Relaxed surfaces of Ba3Pt (R-3)

Miller indices refer to the conventional cell with roughly a = 8.0 Å, c = 22.8 Å. A slab's termination, or an adsorbate's site, needn't be the most stable one. Unless it was free, the lattice is the bulk crystal's, which may come from another functional.

A (0001) slab with H added as an adsorbate (12 Ba, 1 H and 4 Pt atoms), relaxed in RPBE with the first 8 atoms held:
17
Lattice="7.9744 0 0 -3.9872 6.9061 0 0 0 26.9057" pbc="T T F"
Ba 5.207 0.003 6.614
Ba 1.386 2.396 6.614
Ba 5.369 4.508 6.614
Pt 3.987 2.302 8.344
Pt 0 4.604 8.328
Ba -1.384 2.408 10.128
Ba 2.593 4.504 10.128
Ba -1.21 6.9 10.128
Ba 1.268 2.302 14.232
Ba 5.227 0.23 14.337
Ba 5.085 4.761 14.338
Pt 7.817 0.166 16.08
Pt 3.837 2.472 16.069
Ba 2.337 0.462 17.937
Ba -1.384 2.42 17.857
Ba 2.495 4.659 17.85
H 1.107 2.588 18.922

A (0001) slab with H added as an adsorbate (12 Ba, 1 H and 4 Pt atoms), relaxed in RPBE with the first 8 atoms held:
17
Lattice="7.9744 0 0 -3.9872 6.9061 0 0 0 26.9057" pbc="T T F"
Ba 5.207 0.003 6.614
Ba 1.386 2.396 6.614
Ba 5.369 4.508 6.614
Pt 3.987 2.302 8.344
Pt 0 4.604 8.328
Ba -1.384 2.408 10.128
Ba 2.593 4.504 10.128
Ba -1.21 6.9 10.128
Ba 5.404 0.002 14.29
Ba 1.281 2.138 14.293
Ba 5.194 4.637 14.295
Pt 3.958 2.256 15.864
Pt 3.957 6.86 16.201
Ba 2.673 0.22 17.887
Ba 6.359 2.158 17.891
Ba 2.837 4.382 17.889
H 3.954 2.252 19.198

A (0001) slab with H added as an adsorbate (12 Ba, 1 H and 4 Pt atoms), relaxed in RPBE with the first 8 atoms held:
17
Lattice="7.9744 0 0 -3.9872 6.9061 0 0 0 26.9057" pbc="T T F"
Ba 5.207 0.003 6.614
Ba 1.386 2.396 6.614
Ba 5.369 4.508 6.614
Pt 3.987 2.302 8.344
Pt 0 4.604 8.328
Ba -1.384 2.408 10.128
Ba 2.593 4.504 10.128
Ba -1.21 6.9 10.128
Ba 5.381 0.115 14.296
Ba 1.385 2.11 14.295
Ba 5.113 4.571 14.3
Pt 3.956 2.262 16.105
Pt 3.958 6.867 16.112
Ba -1.317 2.339 17.82
Ba 2.535 4.562 17.819
Ba -1.314 6.788 17.82
H -0.032 4.563 18.718

A (0001) slab (12 Ba and 4 Pt atoms), relaxed in RPBE with the first 8 atoms held:
16
Lattice="7.9744 0 0 -3.9872 6.9061 0 0 0 26.9057" pbc="T T F"
Ba 5.207 0.003 6.614
Ba 1.386 2.396 6.614
Ba 5.369 4.508 6.614
Pt 3.987 2.302 8.344
Pt 0 4.604 8.328
Ba -1.384 2.408 10.128
Ba 2.593 4.504 10.128
Ba -1.21 6.9 10.128
Ba 5.393 0.084 14.322
Ba 1.397 2.182 14.323
Ba 5.211 4.593 14.322
Pt 4.002 2.285 16.113
Pt -3.973 6.889 16.12
Ba 2.62 0.076 17.839
Ba 6.605 2.192 17.84
Ba 2.78 4.586 17.84

A (0001) slab with CO added as an adsorbate (12 Ba, 1 C, 1 O and 4 Pt atoms), relaxed in RPBE with the first 8 atoms held:
18
Lattice="7.9744 0 0 -3.9872 6.9061 0 0 0 26.9057" pbc="T T F"
Ba 5.207 0.003 6.614
Ba 1.386 2.396 6.614
Ba 5.369 4.508 6.614
Pt 3.987 2.302 8.344
Pt 0 4.604 8.328
Ba -1.384 2.408 10.128
Ba 2.593 4.504 10.128
Ba -1.21 6.9 10.128
Ba 5.397 0.113 14.288
Ba 1.349 2.22 14.305
Ba 5.203 4.667 14.303
Pt 3.992 2.339 15.995
Pt 7.954 0.011 16.132
Ba 2.687 0.166 17.867
Ba 6.536 2.219 17.86
Ba 2.759 4.557 17.867
C 3.878 2.14 19.509
O 4.369 3.141 19.979

A (0001) slab with CO added as an adsorbate (12 Ba, 1 C, 1 O and 4 Pt atoms), relaxed in RPBE with the first 8 atoms held:
18
Lattice="7.9744 0 0 -3.9872 6.9061 0 0 0 26.9057" pbc="T T F"
Ba 5.207 0.003 6.614
Ba 1.386 2.396 6.614
Ba 5.369 4.508 6.614
Pt 3.987 2.302 8.344
Pt 0 4.604 8.328
Ba -1.384 2.408 10.128
Ba 2.593 4.504 10.128
Ba -1.21 6.9 10.128
Ba 5.383 0.11 14.278
Ba 1.358 2.193 14.352
Ba 5.201 4.594 14.351
Pt 3.955 2.282 16.11
Pt 3.976 6.873 16.128
Ba 2.653 0.061 17.844
Ba 2.71 4.626 17.847
Ba 6.486 2.043 17.927
C 5.327 0.086 19.991
O 1.217 6.752 21.133

A (0001) slab with CO added as an adsorbate (12 Ba, 1 C, 1 O and 4 Pt atoms), relaxed in RPBE with the first 8 atoms held:
18
Lattice="7.9744 0 0 -3.9872 6.9061 0 0 0 26.9057" pbc="T T F"
Ba 5.207 0.003 6.614
Ba 1.386 2.396 6.614
Ba 5.369 4.508 6.614
Pt 3.987 2.302 8.344
Pt 0 4.604 8.328
Ba -1.384 2.408 10.128
Ba 2.593 4.504 10.128
Ba -1.21 6.9 10.128
Ba 5.387 0.057 14.209
Ba 1.178 2.411 14.519
Ba -2.447 4.517 14.517
O 0.326 5.126 15.614
Pt 3.926 2.258 16.052
Pt 4.018 6.808 16.069
C -0.233 4.162 16.438
Ba 2.383 4.534 17.568
Ba -1.204 6.616 17.57
Ba -1.316 2.288 17.818
